Relaxed surfaces of CsTa8Si8N20 (P-6m2)

Miller indices refer to the conventional cell with roughly a = 5.9 Å, c = 15.6 Å. A slab's termination, or an adsorbate's site, needn't be the most stable one. Unless it was free, the lattice is the bulk crystal's, which may come from another functional.

A (0001) slab (2 Cs, 40 N, 16 Si and 16 Ta atoms, net moment 3.2 μB), relaxed in r2SCAN:
74
Lattice="5.8874 0 0 0 10.1973 0 0 0 32.0965" pbc="T T F"
Cs 0 10.187 8.5
N 1.464 0.843 11.096
N 4.424 0.843 11.096
N 0 3.391 11.101
N 2.944 3.395 11.098
N 1.471 5.951 11.104
N 4.416 5.951 11.104
N 0 8.512 11.102
N 2.944 8.507 11.108
Si 2.944 1.709 11.637
Si 1.473 4.25 11.625
Si 4.414 4.25 11.625
Si 0 6.789 11.635
Si 2.944 6.791 11.634
Si 0 1.715 11.669
Si 1.48 9.343 11.677
Si 4.408 9.343 11.677
N 2.944 1.691 13.342
N 1.471 4.246 13.338
N 4.416 4.246 13.338
N 0 6.807 13.344
N 2.944 6.805 13.345
N 0 1.693 13.361
N 1.471 9.351 13.367
N 4.417 9.351 13.367
Ta 0 0 14.633
Ta 2.944 0.002 14.629
Ta 1.474 2.55 14.613
Ta 4.413 2.55 14.613
Ta 0 5.099 14.603
Ta 2.944 5.098 14.602
Ta 1.471 7.646 14.619
Ta 4.416 7.646 14.619
N 2.944 1.7 16.05
N 1.472 4.249 16.038
N 4.416 4.249 16.038
N 0 6.798 16.047
N 2.944 6.798 16.045
N 0 1.7 16.052
N 1.472 9.348 16.059
N 4.416 9.348 16.059
Ta 0 0 17.494
Ta 2.944 0.001 17.493
Ta 1.472 2.548 17.478
Ta 4.415 2.548 17.478
Ta 0 5.101 17.468
Ta 2.944 5.099 17.463
Ta 1.47 7.648 17.484
Ta 4.418 7.648 17.484
N 1.473 4.252 18.729
N 4.414 4.252 18.729
N 2.944 6.791 18.736
N 0 1.707 18.752
N 2.944 1.708 18.753
N 0 6.79 18.754
N 1.473 9.345 18.759
N 4.415 9.345 18.759
Si 1.464 4.245 20.42
Si 4.423 4.245 20.42
Si 2.944 6.814 20.428
Si 0 1.692 20.462
Si 2.944 1.69 20.462
Si 0 6.808 20.459
Si 1.471 9.349 20.471
Si 4.417 9.349 20.471
N 1.472 0.853 20.993
N 4.415 0.853 20.993
N 0 3.408 20.988
N 2.944 3.413 20.995
N 1.48 5.942 21
N 4.407 5.942 21
N 0 8.493 20.999
N 2.944 8.49 20.995
Cs 2.944 5.088 23.596

A (10-10) slab (3 Cs, 60 N, 24 Si and 24 Ta atoms, net moment 3.9 μB), relaxed in r2SCAN with the first 45 atoms held:
111
Lattice="5.8874 0 0 0 15.7165 0 0 0 30.8251" pbc="T T F"
N 0 4.94 12.438
N 2.944 4.95 12.432
N 0 10.776 12.438
N 2.944 10.767 12.432
Ta 1.474 1.432 13.289
Ta 4.414 1.432 13.289
Ta 1.474 14.285 13.289
Ta 4.414 14.285 13.289
N 0 0 14.137
N 2.944 0 14.137
N 0 2.694 14.138
N 2.944 2.706 14.137
Si 0 4.395 14.134
Si 2.944 4.414 14.137
Si 0 11.321 14.134
Si 2.944 11.303 14.137
N 0 13.022 14.138
N 2.944 13.011 14.137
N 1.467 4.95 14.99
N 4.42 4.95 14.99
N 1.467 10.767 14.99
N 4.42 10.767 14.99
Ta 0 1.429 15.837
Ta 2.944 1.432 15.835
Cs 0 7.858 15.837
Ta 0 14.288 15.837
Ta 2.944 14.285 15.835
N 1.472 0 16.687
N 4.416 0 16.687
N 1.472 2.694 16.687
N 4.416 2.694 16.687
Si 1.475 4.395 16.689
Si 4.412 4.395 16.689
Si 1.475 11.321 16.689
Si 4.412 11.321 16.689
N 1.472 13.022 16.687
N 4.416 13.022 16.687
N 0 4.95 17.531
N 2.944 4.94 17.536
N 0 10.767 17.531
N 2.944 10.776 17.536
Ta 1.47 1.432 18.387
Ta 4.417 1.432 18.387
Ta 1.47 14.285 18.387
Ta 4.417 14.285 18.387
Ta 1.442 1.412 8.216
Ta 4.445 1.412 8.216
Ta 1.442 14.305 8.216
Ta 4.445 14.305 8.216
N 2.944 2.749 8.719
N 2.944 12.968 8.719
N 0 2.765 8.798
N 0 12.951 8.798
N 0 0 8.994
N 2.944 0 8.965
Si 2.944 4.465 9.038
Si 2.944 11.252 9.038
Si 0 4.491 9.062
Si 0 11.225 9.062
N 1.481 4.921 9.951
N 4.406 4.921 9.951
N 1.481 10.796 9.951
N 4.406 10.796 9.951
Ta 0 1.443 10.708
Ta 2.944 1.434 10.697
Ta 0 14.274 10.708
Ta 2.944 14.282 10.697
Cs 2.944 7.858 10.753
N 1.474 0 11.556
N 4.414 0 11.556
N 1.477 2.681 11.557
N 4.41 2.681 11.557
Si 1.47 4.384 11.624
Si 4.417 4.384 11.624
Si 1.47 11.332 11.624
Si 4.417 11.332 11.624
N 1.477 13.035 11.557
N 4.41 13.035 11.557
N 0 0 19.107
N 2.944 0 19.102
Si 0 4.418 19.258
Si 2.944 4.417 19.258
Si 0 11.298 19.258
Si 2.944 11.3 19.258
N 0 2.612 19.366
N 2.944 2.61 19.369
N 0 13.104 19.366
N 2.944 13.107 19.369
N 1.471 4.871 20.007
N 4.416 4.871 20.007
N 1.471 10.845 20.007
N 4.416 10.845 20.007
Ta 0 1.56 21.183
Ta 2.944 1.564 21.187
Ta 0 14.156 21.183
Ta 2.944 14.152 21.187
N 1.474 0 21.524
N 4.413 0 21.524
N 1.469 2.695 21.845
N 4.419 2.695 21.845
Si 1.469 4.565 21.821
Si 4.419 4.565 21.821
Si 1.469 11.151 21.821
Si 4.419 11.151 21.821
N 1.469 13.021 21.845
N 4.419 13.021 21.845
N 0 5.072 22.415
N 2.944 5.066 22.402
N 0 10.644 22.415
N 2.944 10.65 22.402
Cs 2.944 7.858 23.524

A (11-21) slab (4 Cs, 80 N, 32 Si and 32 Ta atoms, net moment 5.1 μB), relaxed in r2SCAN with the first 58 atoms held:
148
Lattice="10.1973 0 0 5.0986 15.9898 0 0 0 28.3339" pbc="T T F"
Cs 10.197 6.64 11.999
N 9.348 14.635 11.999
N 14.446 14.635 11.999
Ta 2.548 0.052 12.265
Ta 7.647 0.053 12.261
N 4.249 1.293 12.495
N 9.348 1.293 12.495
N 3.399 9.508 12.536
N 8.503 9.499 12.535
Si 6.798 10.026 12.633
Si 11.901 10.044 12.637
Si 4.247 2.966 12.805
Si 9.346 2.965 12.812
N 5.946 3.509 12.915
N 11.044 3.511 12.906
N 6.798 11.704 12.948
N 11.897 11.716 12.95
Ta 5.101 12.957 13.182
Ta 10.197 12.959 13.183
N 6.798 14.364 13.446
N 11.897 14.364 13.446
Ta 5.101 15.771 13.709
Ta 10.197 15.769 13.709
N 1.7 1.034 13.944
N 6.798 1.022 13.942
N 5.946 9.227 13.986
N 11.044 9.229 13.977
Si 4.247 9.774 14.08
Si 9.346 9.772 14.087
Si 1.7 2.713 14.258
Si 6.802 2.694 14.255
N 3.404 3.239 14.357
N 8.498 3.23 14.355
N 4.249 11.445 14.397
N 9.348 11.445 14.396
Ta 7.647 12.686 14.627
Ta 12.746 12.686 14.631
Cs 5.099 6.098 14.893
N 9.348 14.093 14.893
N 14.446 14.093 14.893
Ta 7.647 15.5 15.154
Ta 12.746 15.5 15.158
N 4.249 0.751 15.388
N 9.348 0.751 15.389
N 3.404 8.957 15.428
N 8.498 8.966 15.43
Si 6.802 9.502 15.53
Si 11.897 9.484 15.527
Si 4.247 2.423 15.705
Si 9.346 2.424 15.698
N 5.946 2.969 15.799
N 11.044 2.967 15.808
N 6.798 11.174 15.843
N 11.897 11.162 15.841
Ta 5.099 12.417 16.076
Ta 10.199 12.415 16.076
N 6.798 13.822 16.339
N 11.897 13.822 16.339
N 10.995 10.161 8.335
N 5.878 10.132 8.359
N 4.146 12.505 8.416
N 9.235 12.492 8.421
Si 4.444 10.88 8.614
Si 9.549 10.861 8.603
Ta 7.801 13.739 8.874
Ta 12.891 13.74 8.879
Cs 5.301 7.135 9.203
N 9.218 15.14 9.254
N 14.312 15.142 9.253
Ta 2.692 0.579 9.414
Ta 7.788 0.583 9.416
N 4.147 1.901 9.408
N 9.245 1.9 9.406
N 3.382 10.044 9.715
N 8.473 10.053 9.716
Si 6.784 10.549 9.715
Si 11.873 10.526 9.709
N 6.755 12.292 9.93
N 11.859 12.284 9.939
Si 4.448 3.345 10.17
Si 9.551 3.346 10.16
N 5.883 4.144 10.163
N 10.984 4.137 10.182
Ta 5.052 13.489 10.256
Ta 10.153 13.484 10.257
N 6.727 14.917 10.485
N 11.825 14.918 10.486
Ta 5.061 0.338 10.792
Ta 10.159 0.335 10.792
N 1.665 1.568 10.925
N 6.761 1.581 10.928
N 5.95 9.789 11.13
N 11.048 9.793 11.14
Si 4.254 10.299 11.241
Si 9.355 10.301 11.234
Si 1.675 3.277 11.328
Si 6.772 3.298 11.33
N 3.374 3.74 11.484
N 8.477 3.75 11.481
N 4.24 12 11.483
N 9.337 12.001 11.486
Ta 7.621 13.23 11.708
Ta 12.721 13.231 11.709
Ta 5.072 15.223 16.63
Ta 10.169 15.226 16.631
N 5.924 8.715 16.843
N 1.686 0.468 16.856
N 6.787 0.473 16.852
N 11.022 8.72 16.856
Si 4.221 9.18 17.017
Si 9.326 9.172 17.005
Si 1.711 2.183 17.101
Si 6.802 2.184 17.105
N 3.403 2.657 17.201
N 8.504 2.662 17.204
N 4.218 10.899 17.413
N 9.311 10.892 17.422
Ta 7.612 12.125 17.54
Ta 12.709 12.127 17.54
N 9.275 13.537 17.859
N 14.374 13.532 17.861
Ta 7.603 14.973 18.079
Ta 12.697 14.973 18.077
N 3.353 8.343 18.177
N 8.448 8.315 18.17
Si 6.994 9.072 18.171
Si 12.104 9.094 18.171
N 4.209 0.177 18.413
N 9.306 0.16 18.415
Si 9.327 1.904 18.621
Si 4.223 1.952 18.633
N 0.819 2.413 18.623
N 5.924 2.42 18.62
Cs 9.455 5.45 18.796
N 6.69 10.526 18.916
N 11.785 10.548 18.918
Ta 5.263 11.856 18.915
Ta 10.357 11.874 18.919
N 6.667 13.309 19.077
N 11.762 13.32 19.078
Ta 5.262 14.716 19.465
Ta 10.367 14.751 19.466
Si 1.897 1.611 19.736
Si 6.993 1.638 19.736
N 6.689 0.004 19.925
N 6.676 15.97 19.915
N 3.343 2.298 20.01
N 8.447 2.343 19.98

A (11-23) slab (4 Cs, 80 N, 32 Si and 32 Ta atoms, net moment 6.3 μB), relaxed in r2SCAN with the first 78 atoms held:
148
Lattice="10.1973 0 0 5.0986 18.0276 0 0 0 30.2154" pbc="T T F"
Ta 7.647 10.29 12.485
Ta 12.746 10.291 12.482
Ta 5.099 13.505 12.602
Ta 10.199 13.508 12.603
Si 9.346 16.811 12.775
Si 14.444 16.814 12.769
N 5.946 17.293 13.047
N 11.044 17.298 13.039
N 6.798 8.459 13.143
N 11.897 8.469 13.148
Cs 5.099 2.525 13.185
N 4.249 11.539 13.185
N 9.348 11.539 13.185
N 6.798 14.608 13.222
N 11.897 14.619 13.227
N 5.946 5.779 13.331
N 11.044 5.784 13.323
Si 4.247 6.267 13.595
Si 9.346 6.263 13.601
Ta 5.101 9.569 13.767
Ta 10.197 9.572 13.768
Ta 7.647 12.786 13.888
Ta 12.746 12.788 13.885
Si 6.802 16.091 14.055
Si 11.897 16.108 14.064
N 8.498 16.566 14.322
N 13.602 16.575 14.326
N 4.249 7.748 14.432
N 9.348 7.748 14.431
N 6.798 10.818 14.468
N 11.897 10.818 14.468
N 4.249 13.888 14.505
N 9.348 13.887 14.505
N 3.404 5.061 14.61
N 8.498 5.069 14.614
Si 1.7 5.528 14.872
Si 6.802 5.544 14.881
Ta 7.647 8.849 15.048
Ta 2.548 8.848 15.052
Ta 5.101 12.066 15.169
Ta 10.197 12.063 15.168
Si 9.346 15.372 15.335
Si 14.444 15.369 15.341
N 5.946 15.856 15.606
N 11.044 15.851 15.614
N 6.798 7.027 15.715
N 11.897 7.017 15.709
Cs 10.197 1.083 15.751
N 4.249 10.097 15.751
N 9.348 10.097 15.751
N 6.798 13.177 15.794
N 11.897 13.166 15.788
N 5.946 4.342 15.889
N 11.044 4.337 15.897
Si 4.247 4.821 16.168
Si 9.346 4.825 16.162
Ta 5.099 8.13 16.334
Ta 10.199 8.127 16.333
Ta 7.647 11.346 16.451
Ta 12.746 11.344 16.454
Si 11.901 14.649 16.621
Si 6.798 14.666 16.63
N 8.503 15.133 16.893
N 13.596 15.124 16.888
N 4.249 6.306 16.998
N 9.348 6.306 16.998
N 6.798 9.376 17.034
N 11.897 9.376 17.034
N 4.249 12.445 17.071
N 9.348 12.445 17.071
N 3.399 3.627 17.181
N 8.503 3.619 17.176
Si 1.703 4.102 17.448
Si 6.798 4.086 17.439
Ta 2.548 7.407 17.615
Ta 7.647 7.406 17.618
Ta 5.099 10.621 17.734
Ta 10.199 10.624 17.736
N 10.978 8.396 8.311
N 5.911 8.456 8.287
Cs 10.264 5.396 8.383
Si 4.457 9.013 8.758
Si 9.546 9.037 8.785
N 4.127 10.616 9.091
N 9.243 10.638 9.094
N 3.377 7.914 9.566
N 8.487 7.903 9.571
Si 6.775 8.361 9.716
Si 11.89 8.39 9.733
Ta 12.945 11.668 9.945
Ta 7.83 11.664 9.954
N 6.776 9.973 10.48
N 11.865 9.987 10.474
N 5.957 7.228 10.832
N 11.054 7.231 10.833
N 4.107 12.885 10.774
N 9.203 12.888 10.772
Si 4.264 7.642 11.08
Si 9.357 7.668 11.109
Ta 5.064 10.992 11.174
Ta 10.163 11.008 11.173
Ta 7.821 14.238 11.413
Ta 12.916 14.24 11.417
N 6.737 12.27 11.844
N 11.835 12.274 11.847
N 9.284 15.357 11.85
N 14.375 15.372 11.833
N 4.252 9.195 11.857
N 9.355 9.21 11.86
N 3.398 6.504 12.078
N 8.499 6.51 12.076
Si 6.801 6.955 12.33
Si 11.902 6.957 12.345
Cs 4.614 0.767 17.406
Si 4.256 13.958 17.895
Si 9.357 13.954 17.894
N 5.951 14.398 18.137
N 11.05 14.396 18.134
N 6.731 5.554 18.348
N 1.64 5.555 18.367
N 4.187 8.637 18.363
N 9.287 8.637 18.363
N 6.802 11.711 18.357
N 11.901 11.712 18.358
Ta 5.283 6.681 18.809
Ta 10.378 6.683 18.809
Ta 7.612 9.918 19.045
Ta 12.711 9.917 19.046
Si 6.816 13.272 19.147
Si 11.916 13.273 19.148
N 6.65 8.031 19.445
N 11.749 8.032 19.443
N 8.512 13.667 19.383
N 13.61 13.665 19.383
N 4.222 10.927 19.736
N 9.32 10.928 19.735
Ta 5.29 9.271 20.286
Ta 10.387 9.269 20.285
Si 4.236 12.556 20.516
Si 9.335 12.556 20.516
N 5.936 12.985 20.646
N 11.035 12.986 20.646
N 6.688 10.299 21.104
N 11.786 10.298 21.103
Si 7.006 11.907 21.467
Si 12.105 11.906 21.467
N 8.469 12.424 21.933
N 13.568 12.422 21.934

A (11-22) slab (4 Cs, 80 N, 32 Si and 32 Ta atoms, net moment 5.7 μB), relaxed in r2SCAN with the first 70 atoms held:
148
Lattice="10.1973 0 0 0 16.783 0 0 0 29.5052" pbc="T T F"
N 3.399 8.026 12.333
N 8.503 8.017 12.329
N 1.7 16.219 12.258
N 6.798 16.208 12.254
Si 1.703 8.537 12.524
Si 6.798 8.519 12.517
N 4.249 13.169 12.687
N 9.348 13.169 12.687
Si 1.7 1.035 12.857
Si 6.802 1.018 12.851
N 3.404 1.537 13.045
N 8.498 1.528 13.042
N 1.699 10.129 13.12
N 6.798 10.119 13.116
Ta 2.548 14.51 13.188
Ta 7.647 14.509 13.191
Ta 0 11.314 13.564
Ta 5.101 11.312 13.563
N 4.249 15.692 13.632
N 9.348 15.692 13.633
N 0.847 7.503 13.703
N 5.946 7.499 13.712
Si 4.247 8.021 13.899
Si 9.346 8.019 13.905
Cs 5.099 4.261 14.066
N 1.699 12.652 14.066
N 6.798 12.652 14.066
Si 4.247 0.5 14.232
Si 9.346 0.503 14.226
N 0.847 1.019 14.428
N 5.946 1.022 14.419
N 4.249 9.613 14.499
N 9.348 9.613 14.499
Ta 0 13.991 14.567
Ta 5.101 13.993 14.568
Ta 2.548 10.795 14.943
Ta 7.647 10.796 14.94
N 1.699 15.175 15.011
N 6.798 15.186 15.015
N 3.404 6.985 15.086
N 8.498 6.994 15.089
Si 1.7 7.486 15.274
Si 6.802 7.504 15.28
N 4.249 12.136 15.444
N 9.348 12.136 15.444
Si 6.798 0.003 15.614
Si 1.703 16.768 15.607
N 3.399 0.496 15.799
N 8.503 0.504 15.802
N 1.7 9.086 15.873
N 6.798 9.097 15.877
Ta 2.548 13.476 15.948
Ta 7.647 13.477 15.944
Ta 0.002 10.279 16.32
Ta 5.099 10.282 16.321
N 4.249 14.659 16.389
N 9.348 14.659 16.389
N 0.847 6.467 16.469
N 5.946 6.47 16.46
Si 4.247 6.987 16.662
Si 9.346 6.989 16.656
Cs 0 3.228 16.822
N 1.7 11.62 16.822
N 6.798 11.62 16.822
Si 4.247 16.253 16.983
Si 9.346 16.251 16.989
N 0.847 16.773 17.176
N 5.946 16.769 17.185
N 4.249 8.581 17.255
N 9.348 8.58 17.256
N 0.797 9.403 8.306
N 5.902 9.419 8.299
Si 4.447 10.027 8.685
Si 9.544 10.028 8.688
N 4.138 11.671 8.803
N 9.241 11.672 8.804
Ta 2.713 12.813 9.454
Ta 7.811 12.812 9.453
N 3.376 9.061 9.649
N 8.476 9.06 9.653
Si 1.68 9.518 9.716
Si 6.773 9.512 9.718
N 4.104 14.143 10.084
N 9.204 14.144 10.082
N 1.654 11.224 10.246
N 6.756 11.226 10.244
Ta 2.678 15.524 10.503
Ta 7.783 15.523 10.503
N 4.157 0.019 10.718
N 9.256 0.026 10.717
Ta 5.05 12.333 10.778
Ta 10.148 12.338 10.777
N 0.851 8.551 11.007
N 5.954 8.568 11.005
Cs 0.372 5.222 11.242
Si 4.261 9.012 11.175
Si 9.351 9.027 11.182
N 1.627 13.712 11.254
N 6.725 13.711 11.252
Si 4.483 1.326 11.69
Si 9.577 1.328 11.698
N 4.237 10.661 11.728
N 9.338 10.665 11.73
N 0.836 2.073 11.82
N 5.934 2.059 11.837
Ta 5.064 15.042 11.799
Ta 10.165 15.047 11.798
Ta 2.524 11.836 12.159
Ta 7.62 11.834 12.159
Ta 5.073 12.947 17.349
Ta 10.17 12.953 17.35
N 8.505 5.929 17.681
N 3.391 5.96 17.702
Ta 2.515 9.743 17.711
Ta 7.619 9.738 17.712
Si 7.033 6.638 17.807
Si 1.934 6.689 17.816
N 1.691 14.13 17.785
N 6.785 14.125 17.789
N 4.176 11.071 18.261
N 9.277 11.086 18.257
Si 1.7 15.767 18.324
Si 6.808 15.77 18.32
N 3.405 16.226 18.511
N 8.5 16.228 18.505
Ta 2.497 12.443 18.73
Ta 7.601 12.446 18.734
N 6.707 7.948 18.786
N 1.602 7.993 18.794
Ta 5.241 9.234 18.998
Ta 0.117 9.271 19.013
N 4.204 13.538 19.264
N 9.304 13.569 19.266
N 1.556 10.642 19.434
N 6.663 10.626 19.433
Si 4.229 15.203 19.758
Si 9.318 15.27 19.788
N 0.824 15.743 19.862
N 5.911 15.731 19.864
Ta 5.255 11.921 20.045
Ta 0.161 11.97 20.052
Cs 4.196 1.641 20.732
N 1.598 13.117 20.727
N 6.678 13.093 20.709
Si 6.994 14.728 20.809
Si 1.891 14.756 20.812
N 3.343 15.432 21.174
N 8.431 15.383 21.203

A (10-10) slab (3 Cs, 60 N, 24 Si and 24 Ta atoms, net moment 3.9 μB), relaxed in r2SCAN with the first 56 atoms held:
111
Lattice="5.8874 0 0 0 15.7165 0 0 0 31.6781" pbc="T T F"
N 1.477 4.95 12.444
N 4.411 4.95 12.444
N 1.477 10.767 12.444
N 4.411 10.767 12.444
Ta 0 1.432 13.289
Ta 2.944 1.429 13.291
Cs 2.944 7.858 13.291
Ta 0 14.285 13.289
Ta 2.944 14.288 13.291
N 1.472 0 14.141
N 4.415 0 14.141
N 1.472 2.694 14.14
N 4.415 2.694 14.14
Si 1.469 4.395 14.142
Si 4.419 4.395 14.142
Si 1.469 11.321 14.142
Si 4.419 11.321 14.142
N 1.472 13.022 14.14
N 4.415 13.022 14.14
N 0 4.94 14.99
N 2.944 4.95 14.985
N 0 10.776 14.99
N 2.944 10.767 14.985
Ta 1.474 1.432 15.841
Ta 4.414 1.432 15.841
Ta 1.474 14.285 15.841
Ta 4.414 14.285 15.841
N 0 0 16.69
N 2.944 0 16.69
N 0 2.694 16.69
N 2.944 2.706 16.69
Si 0 4.395 16.686
Si 2.944 4.414 16.69
Si 0 11.321 16.686
Si 2.944 11.303 16.69
N 0 13.022 16.69
N 2.944 13.011 16.69
N 1.467 4.95 17.542
N 4.42 4.95 17.542
N 1.467 10.767 17.542
N 4.42 10.767 17.542
Ta 0 1.429 18.389
Ta 2.944 1.432 18.387
Cs 0 7.858 18.389
Ta 0 14.288 18.389
Ta 2.944 14.285 18.387
N 1.472 0 19.239
N 4.416 0 19.239
N 1.472 2.694 19.239
N 4.416 2.694 19.239
Si 1.475 4.395 19.241
Si 4.412 4.395 19.241
Si 1.475 11.321 19.241
Si 4.412 11.321 19.241
N 1.472 13.022 19.239
N 4.416 13.022 19.239
Ta 0 1.418 8.221
Ta 2.944 1.419 8.226
Ta 0 14.299 8.221
Ta 2.944 14.298 8.226
N 1.473 2.756 8.775
N 4.415 2.756 8.775
N 1.473 12.961 8.775
N 4.415 12.961 8.775
N 1.472 0 8.978
N 4.416 0 8.978
Si 1.471 4.491 9.063
Si 4.416 4.491 9.063
Si 1.471 11.225 9.063
Si 4.416 11.225 9.063
N 0 4.909 9.95
N 0 10.808 9.95
N 2.944 4.907 9.952
N 2.944 10.81 9.952
Ta 1.471 1.442 10.708
Ta 4.417 1.442 10.708
Ta 1.471 14.274 10.708
Ta 4.417 14.274 10.708
N 0 0 11.56
N 2.944 0 11.56
N 0 2.69 11.566
N 2.944 2.68 11.565
Si 0 4.41 11.621
Si 2.944 4.391 11.619
Si 0 11.307 11.621
Si 2.944 11.326 11.619
N 0 13.026 11.566
N 2.944 13.036 11.565
N 0 4.913 19.982
N 2.944 4.898 19.985
N 0 10.804 19.982
N 2.944 10.818 19.985
Ta 1.469 1.541 21.129
Ta 4.418 1.541 21.129
Ta 1.469 14.175 21.129
Ta 4.418 14.175 21.129
N 0 0 21.565
N 2.944 0 21.561
N 0 2.71 21.751
N 2.944 2.699 21.758
Si 0 4.595 21.799
Si 2.944 4.558 21.787
Si 0 11.122 21.799
Si 2.944 11.158 21.787
N 0 13.006 21.751
N 2.944 13.018 21.758
N 1.48 5.086 22.381
N 4.407 5.086 22.381
N 1.48 10.631 22.381
N 4.407 10.631 22.381
Cs 2.944 7.858 23.397

A (11-20) slab (4 Cs, 80 N, 32 Si and 32 Ta atoms, net moment 5.2 μB), relaxed in r2SCAN with the first 74 atoms held:
148
Lattice="10.1973 0 0 0 15.7165 0 0 0 26.6876" pbc="T T F"
N 4.249 0 11.138
N 9.348 0 11.138
Ta 2.548 1.432 11.137
Ta 7.647 1.432 11.14
N 4.249 2.694 11.138
N 9.348 2.694 11.139
Si 4.247 4.395 11.142
Si 9.346 4.395 11.135
N 0.847 4.95 11.143
N 5.946 4.95 11.134
N 0.847 10.767 11.143
N 5.946 10.767 11.134
Si 4.247 11.321 11.142
Si 9.346 11.321 11.135
N 4.249 13.022 11.138
N 9.348 13.022 11.139
Ta 2.548 14.285 11.137
Ta 7.647 14.285 11.14
N 1.699 0 12.61
N 6.798 0 12.61
Ta 0 1.429 12.61
Ta 5.101 1.432 12.61
N 1.699 2.694 12.61
N 6.798 2.706 12.61
Si 1.703 4.395 12.61
Si 6.798 4.414 12.61
N 3.399 4.94 12.61
N 8.503 4.95 12.61
Cs 0 7.858 12.61
N 3.399 10.776 12.61
N 8.503 10.767 12.61
Si 1.703 11.321 12.61
Si 6.798 11.303 12.61
N 1.699 13.022 12.61
N 6.798 13.011 12.61
Ta 0 14.288 12.61
Ta 5.101 14.285 12.61
N 4.249 0 14.082
N 9.348 0 14.082
Ta 2.548 1.432 14.084
Ta 7.647 1.432 14.08
N 4.249 2.694 14.082
N 9.348 2.694 14.082
Si 4.247 4.395 14.079
Si 9.346 4.395 14.085
N 0.847 4.95 14.077
N 5.946 4.95 14.087
N 0.847 10.767 14.077
N 5.946 10.767 14.087
Si 4.247 11.321 14.079
Si 9.346 11.321 14.085
N 4.249 13.022 14.082
N 9.348 13.022 14.082
Ta 2.548 14.285 14.084
Ta 7.647 14.285 14.08
N 1.7 0 15.554
N 6.798 0 15.554
Ta 0.002 1.432 15.554
Ta 5.099 1.429 15.554
N 1.7 2.706 15.554
N 6.798 2.694 15.554
Si 1.7 4.414 15.554
Si 6.802 4.395 15.554
N 3.404 4.95 15.554
N 8.498 4.94 15.554
Cs 5.099 7.858 15.554
N 3.404 10.767 15.554
N 8.498 10.776 15.554
Si 1.7 11.303 15.554
Si 6.802 11.321 15.554
N 1.7 13.011 15.554
N 6.798 13.022 15.554
Ta 0.002 14.285 15.554
Ta 5.099 14.288 15.554
N 4.154 2.73 8.003
N 9.238 2.757 8.013
N 4.154 12.987 8.003
N 9.238 12.96 8.013
Ta 2.704 1.45 8.248
Ta 7.816 1.456 8.245
Ta 2.704 14.267 8.248
Ta 7.816 14.26 8.245
N 0.807 5.048 8.317
N 5.888 5.057 8.337
N 0.807 10.668 8.317
N 5.888 10.659 8.337
N 4.119 0 8.36
N 9.222 0 8.362
Si 4.449 4.297 8.466
Si 9.551 4.336 8.459
Si 4.449 11.419 8.466
Si 9.551 11.38 8.459
N 1.669 2.683 9.547
N 6.765 2.675 9.541
Cs 5.125 7.858 9.534
N 1.669 13.034 9.547
N 6.765 13.042 9.541
N 1.635 0 9.604
N 6.732 0 9.605
Ta 5.063 1.443 9.646
Ta 10.162 1.45 9.648
Si 6.778 4.439 9.623
Si 1.671 4.461 9.618
Si 1.671 11.256 9.618
Si 6.778 11.278 9.623
Ta 5.063 14.273 9.646
Ta 10.162 14.267 9.648
N 3.38 4.917 9.696
N 8.472 4.915 9.701
N 3.38 10.8 9.696
N 8.472 10.801 9.701
Ta 2.516 1.446 17.047
Ta 7.614 1.445 17.047
N 0.822 4.924 17.002
N 5.925 4.927 16.991
N 0.822 10.792 17.002
N 5.925 10.789 16.991
Ta 2.516 14.271 17.047
Ta 7.614 14.271 17.047
N 4.186 0 17.088
N 9.284 0 17.085
N 4.22 2.678 17.144
N 9.314 2.678 17.147
Si 4.222 4.437 17.073
Si 9.323 4.43 17.06
Si 4.222 11.279 17.073
Si 9.323 11.286 17.06
N 4.22 13.039 17.144
N 9.314 13.038 17.147
Si 1.909 4.297 18.223
Si 6.999 4.324 18.229
Si 1.909 11.42 18.223
Si 6.999 11.392 18.229
N 1.577 0 18.338
N 6.677 0 18.341
Ta 0.151 1.436 18.448
Ta 5.257 1.445 18.448
N 3.347 5.053 18.364
N 8.452 5.074 18.357
N 8.452 10.642 18.357
N 3.347 10.664 18.364
Ta 0.151 14.281 18.448
Ta 5.257 14.272 18.448
Cs 9.888 7.858 18.465
N 1.6 2.73 18.69
N 6.699 2.752 18.688
N 1.6 12.986 18.69
N 6.699 12.965 18.688
